Relaxed structures: Fm-3m YN(100) on Fd-3m Y2Ti2O7(100)

4 cells of YN(100) on 1 of Y2Ti2O7(100), with [01-1] along [011]; the film is strained by +3.1% and +3.1% in the plane and −1.2% along its normal. The learned potential PET-MAD placed the film on the substrate, for up to three pairs of terminations. DFT then relaxed up to 6 Å on each side of the interface, with the rest of the substrate held and the rest of the film rigid, and the same atoms of each slab alone.

The interface (40 N, 56 O, 16 Ti and 56 Y atoms), relaxed in r2SCAN+rVV10:
168
Lattice="7.1271 0 0 0 7.1271 0 0 0 60.48" pbc="T T F"
O 1.925 5.839 7.893
Y 2.168 3.989 9.147
Ti 1.789 7.102 9.148
O 2.769 1.557 9.632
O 0.155 0.417 9.759
O 0.303 3.689 10.056
O 4.84 6.044 10.195
O 2.008 5.826 10.425
O 3.584 3.689 10.785
Y 6.817 5.609 11.029
Ti 3.458 1.916 11.417
Y 7.096 2.03 11.426
Ti 3.726 5.542 11.468
O 3.562 0.151 12.331
O 5.071 2.2 12.405
O 2.003 2.161 12.453
O 7.112 0.076 12.581
O 5.132 5.122 12.652
O 2.234 5.06 12.801
O 7.118 3.546 13.217
Y 5.387 0.023 13.921
Ti 5.38 3.6 13.928
Ti 1.793 3.687 13.903
Y 1.768 7.095 13.863
O 3.564 3.564 14.707
O 3.564 0 15.161
O 1.461 2.103 15.161
O 5.666 2.103 15.161
O 1.461 5.024 15.161
O 5.666 5.024 15.161
O 0 0 15.615
Ti 0 1.782 16.421
Y 3.564 1.782 16.421
Ti 0 5.345 16.421
Y 3.564 5.345 16.421
O 0 3.564 17.227
O 1.461 1.461 17.681
O 5.666 1.461 17.681
O 3.564 3.564 17.681
O 1.461 5.666 17.681
O 5.666 5.666 17.681
O 3.564 0 18.135
Ti 1.782 0 18.941
Ti 5.345 0 18.941
Y 1.782 3.564 18.941
Y 5.345 3.564 18.941
O 0 0 19.747
O 2.103 1.461 20.201
O 5.024 1.461 20.201
O 0 3.564 20.201
O 2.103 5.666 20.201
O 5.024 5.666 20.201
O 3.564 3.564 20.654
Y 0 1.782 21.46
Ti 3.564 1.782 21.46
Y 0 5.345 21.46
Ti 3.564 5.345 21.46
O 3.564 0 22.267
O 0 0 22.72
O 2.103 2.103 22.72
O 5.024 2.103 22.72
O 2.103 5.024 22.72
O 5.024 5.024 22.72
O 0 3.564 23.174
Ti 1.806 3.526 23.921
Y 1.802 7.075 23.939
Ti 5.367 3.432 24.025
Y 5.345 7.103 24.008
O 3.556 3.567 24.596
O 3.544 7.036 25.118
O 1.454 2.083 25.163
O 5.63 2.084 25.271
O 1.577 5.07 25.4
O 5.58 5.005 25.527
O 7.083 7.075 25.649
Y 3.481 1.875 26.241
Ti 0.052 5.261 26.397
Ti 0.372 1.549 26.662
Y 3.554 5.503 26.708
O 0.168 3.486 27.009
O 1.791 0.863 27.403
O 4.545 0.379 27.484
O 3.797 3.457 27.567
O 6.95 5.665 28.368
Y 5.66 3.603 28.519
O 6.604 1.513 28.621
O 4.372 5.485 28.845
Ti 5.617 6.961 28.816
N 5.508 0.015 30.783
Y 0.281 1.733 30.771
N 5.571 3.47 30.843
Y 0.392 5.296 30.83
Y 3.671 1.758 30.892
Y 3.701 5.311 30.862
N 1.964 3.529 30.962
N 1.983 7.077 30.985
N 0.194 1.727 33.24
N 3.765 1.748 33.183
Y 5.574 3.53 33.201
N 0.2 5.316 33.196
Y 5.567 7.082 33.222
Y 1.986 3.517 33.266
N 3.815 5.31 33.264
Y 1.976 7.096 33.264
Y 0.211 1.743 35.645
Y 3.774 1.743 35.645
N 1.992 3.525 35.645
N 5.556 3.525 35.645
Y 0.211 5.307 35.645
Y 3.774 5.307 35.645
N 1.992 7.089 35.645
N 5.556 7.089 35.645
N 0.211 1.743 38.06
N 3.774 1.743 38.06
Y 1.992 3.525 38.06
Y 5.556 3.525 38.06
N 0.211 5.307 38.06
N 3.774 5.307 38.06
Y 1.992 7.089 38.06
Y 5.556 7.089 38.06
Y 0.211 1.743 40.474
Y 3.774 1.743 40.474
N 1.992 3.525 40.474
N 5.556 3.525 40.474
Y 0.211 5.307 40.474
Y 3.774 5.307 40.474
N 1.992 7.089 40.474
N 5.556 7.089 40.474
N 0.211 1.743 42.889
N 3.774 1.743 42.889
Y 1.992 3.525 42.889
Y 5.556 3.525 42.889
N 0.211 5.307 42.889
N 3.774 5.307 42.889
Y 1.992 7.089 42.889
Y 5.556 7.089 42.889
Y 0.211 1.743 45.303
Y 3.774 1.743 45.303
N 1.992 3.525 45.303
N 5.556 3.525 45.303
Y 0.211 5.307 45.303
Y 3.774 5.307 45.303
N 1.992 7.089 45.303
N 5.556 7.089 45.303
N 0.211 1.743 47.718
N 3.774 1.743 47.718
Y 1.992 3.525 47.718
Y 5.556 3.525 47.718
N 0.211 5.307 47.718
N 3.774 5.307 47.718
Y 1.992 7.089 47.718
Y 5.556 7.089 47.718
Y 0.216 1.745 50.14
Y 3.779 1.745 50.14
Y 0.216 5.308 50.14
Y 3.779 5.308 50.14
N 1.985 3.523 50.155
N 5.548 3.523 50.155
N 1.985 7.087 50.155
N 5.548 7.087 50.155
N 0.203 1.739 52.45
N 3.767 1.739 52.45
Y 1.993 3.523 52.475
Y 5.556 3.523 52.475
N 0.203 5.302 52.45
N 3.767 5.302 52.45
Y 1.993 7.087 52.475
Y 5.556 7.087 52.475

The strained slab of Fm-3m YN(100) alone (40 N and 40 Y atoms), relaxed in r2SCAN+rVV10:
80
Lattice="7.1271 0 0 0 7.1271 0 0 0 35.84" pbc="T T F"
Y 0.427 1.893 7.133
Y 3.991 1.893 7.133
Y 0.43 5.458 7.133
Y 3.993 5.454 7.133
N 2.191 0.11 7.167
N 5.757 0.111 7.167
N 2.193 3.675 7.167
N 5.754 3.674 7.167
Y 2.208 0.11 9.471
Y 5.771 0.11 9.471
N 0.421 1.894 9.452
N 3.985 1.893 9.452
Y 2.207 3.673 9.471
Y 5.771 3.674 9.471
N 0.422 5.457 9.452
N 3.985 5.457 9.452
N 2.205 0.111 11.884
N 5.769 0.111 11.884
Y 0.423 1.893 11.884
Y 3.987 1.893 11.884
N 2.205 3.675 11.884
N 5.769 3.675 11.884
Y 0.423 5.457 11.884
Y 3.987 5.457 11.884
Y 2.205 0.111 14.299
Y 5.769 0.111 14.299
N 0.423 1.893 14.299
N 3.987 1.893 14.299
Y 2.205 3.675 14.299
Y 5.769 3.675 14.299
N 0.423 5.457 14.299
N 3.987 5.457 14.299
N 2.205 0.111 16.713
N 5.769 0.111 16.713
Y 0.423 1.893 16.713
Y 3.987 1.893 16.713
N 2.205 3.675 16.713
N 5.769 3.675 16.713
Y 0.423 5.457 16.713
Y 3.987 5.457 16.713
Y 2.205 0.111 19.128
Y 5.769 0.111 19.128
N 0.423 1.893 19.128
N 3.987 1.893 19.128
Y 2.205 3.675 19.128
Y 5.769 3.675 19.128
N 0.423 5.457 19.128
N 3.987 5.457 19.128
N 2.205 0.111 21.543
N 5.769 0.111 21.543
Y 0.423 1.893 21.543
Y 3.987 1.893 21.543
N 2.205 3.675 21.543
N 5.769 3.675 21.543
Y 0.423 5.457 21.543
Y 3.987 5.457 21.543
Y 2.205 0.111 23.957
Y 5.769 0.111 23.957
N 0.423 1.893 23.957
N 3.987 1.893 23.957
Y 2.205 3.675 23.957
Y 5.769 3.675 23.957
N 0.423 5.457 23.957
N 3.987 5.457 23.957
N 2.197 0.109 26.395
N 5.761 0.109 26.395
Y 0.429 1.895 26.379
Y 3.992 1.895 26.379
N 2.197 3.673 26.395
N 5.761 3.673 26.395
Y 0.429 5.458 26.379
Y 3.992 5.458 26.379
Y 2.206 0.109 28.714
Y 5.769 0.109 28.714
N 0.416 1.888 28.69
N 3.979 1.888 28.69
Y 2.206 3.673 28.714
Y 5.769 3.673 28.714
N 0.416 5.452 28.69
N 3.979 5.452 28.69

The interface (40 N, 56 O, 16 Ti and 56 Y atoms), relaxed in r2SCAN+rVV10:
168
Lattice="7.1271 0 0 0 7.1271 0 0 0 60.48" pbc="T T F"
O 1.437 1.555 7.302
O 1.432 5.567 7.306
Y 1.88 3.56 8.227
Ti 1.342 7.125 8.216
O 6.942 0.001 9.348
O 2.249 1.294 9.631
O 0.252 3.563 9.557
O 2.248 5.834 9.634
O 3.549 3.562 10.047
Y 0.084 1.777 10.731
Y 0.085 5.354 10.729
Ti 3.37 1.833 10.908
Ti 3.372 5.287 10.906
O 3.602 0 11.68
O 5.123 2.097 11.866
O 5.124 5.031 11.865
O 0.037 -0.001 12.097
O 2.043 2.11 12.101
O 2.044 5.018 12.102
O 0.022 3.562 12.624
Y 5.338 0.001 13.237
Ti 5.426 3.565 13.212
Y 1.76 0 13.345
Ti 1.798 3.564 13.453
O 3.564 3.564 14.117
O 3.564 0 14.571
O 1.461 2.103 14.571
O 5.666 2.103 14.571
O 1.461 5.024 14.571
O 5.666 5.024 14.571
O 0 0 15.025
Ti 0 1.782 15.831
Y 3.564 1.782 15.831
Ti 0 5.345 15.831
Y 3.564 5.345 15.831
O 0 3.564 16.637
O 1.461 1.461 17.091
O 5.666 1.461 17.091
O 3.564 3.564 17.091
O 1.461 5.666 17.091
O 5.666 5.666 17.091
O 3.564 0 17.544
Ti 1.782 0 18.351
Ti 5.345 0 18.351
Y 1.782 3.564 18.351
Y 5.345 3.564 18.351
O 0 0 19.157
O 2.103 1.461 19.611
O 5.024 1.461 19.611
O 0 3.564 19.611
O 2.103 5.666 19.611
O 5.024 5.666 19.611
O 3.564 3.564 20.064
Y 0 1.782 20.87
Ti 3.564 1.782 20.87
Y 0 5.345 20.87
Ti 3.564 5.345 20.87
O 3.564 0 21.676
O 0 0 22.13
O 2.103 2.103 22.13
O 5.024 2.103 22.13
O 2.103 5.024 22.13
O 5.024 5.024 22.13
O 0 3.564 22.584
Y 1.877 7.105 23.232
Ti 5.365 3.564 23.286
Ti 1.807 3.509 23.485
Y 5.443 0.008 23.554
O 3.588 3.551 24.034
O 3.505 0.008 24.531
O 5.665 2.09 24.619
O 5.649 5.094 24.684
O 1.537 2.13 24.832
O 1.596 4.964 24.874
O 0.367 7.099 24.911
Y 3.666 1.802 25.819
Ti 0.017 5.363 25.837
Y 3.673 5.365 25.836
Ti 7.032 1.617 25.856
O 5.465 0.187 26.169
O 6.992 3.53 26.231
O 3.796 3.582 26.834
O 7.046 5.647 27.723
O 7.051 1.512 27.789
Y 5.61 3.594 27.957
O 4.365 5.731 28.039
Ti 5.573 0.064 28.144
O 4.341 1.486 28.101
N 5.788 0.033 30.105
Y 0.444 1.8 30.13
Y 0.445 5.404 30.125
Y 3.769 1.828 30.204
N 5.743 3.609 30.187
Y 3.779 5.399 30.182
N 2.121 0.039 30.315
N 2.138 3.611 30.283
Y 5.702 3.609 32.549
Y 2.119 0.041 32.608
Y 5.697 0.044 32.564
N 0.347 1.821 32.555
N 3.944 1.81 32.577
Y 2.107 3.611 32.6
N 0.349 5.389 32.553
N 3.942 5.404 32.568
N 2.136 0.044 34.984
N 5.7 0.044 34.984
Y 0.354 1.826 34.984
Y 3.918 1.826 34.984
N 2.136 3.608 34.984
N 5.7 3.608 34.984
Y 0.354 5.389 34.984
Y 3.918 5.389 34.984
Y 2.136 0.044 37.398
Y 5.7 0.044 37.398
N 0.354 1.826 37.398
N 3.918 1.826 37.398
Y 2.136 3.608 37.398
Y 5.7 3.608 37.398
N 0.354 5.389 37.398
N 3.918 5.389 37.398
N 2.136 0.044 39.813
N 5.7 0.044 39.813
Y 0.354 1.826 39.813
Y 3.918 1.826 39.813
N 2.136 3.608 39.813
N 5.7 3.608 39.813
Y 0.354 5.389 39.813
Y 3.918 5.389 39.813
Y 2.136 0.044 42.227
Y 5.7 0.044 42.227
N 0.354 1.826 42.227
N 3.918 1.826 42.227
Y 2.136 3.608 42.227
Y 5.7 3.608 42.227
N 0.354 5.389 42.227
N 3.918 5.389 42.227
N 2.136 0.044 44.642
N 5.7 0.044 44.642
Y 0.354 1.826 44.642
Y 3.918 1.826 44.642
N 2.136 3.608 44.642
N 5.7 3.608 44.642
Y 0.354 5.389 44.642
Y 3.918 5.389 44.642
Y 2.136 0.044 47.056
Y 5.7 0.044 47.056
N 0.354 1.826 47.056
N 3.918 1.826 47.056
Y 2.136 3.608 47.056
Y 5.7 3.608 47.056
N 0.354 5.389 47.056
N 3.918 5.389 47.056
N 2.129 0.042 49.494
N 5.692 0.042 49.494
Y 0.36 1.827 49.478
Y 3.923 1.827 49.478
N 2.129 3.606 49.494
N 5.692 3.606 49.494
Y 0.36 5.391 49.478
Y 3.923 5.391 49.478
Y 2.137 0.042 51.814
Y 5.7 0.042 51.814
N 0.347 1.821 51.789
N 3.911 1.821 51.789
Y 2.137 3.606 51.814
Y 5.7 3.606 51.814
N 0.347 5.385 51.789
N 3.911 5.385 51.789
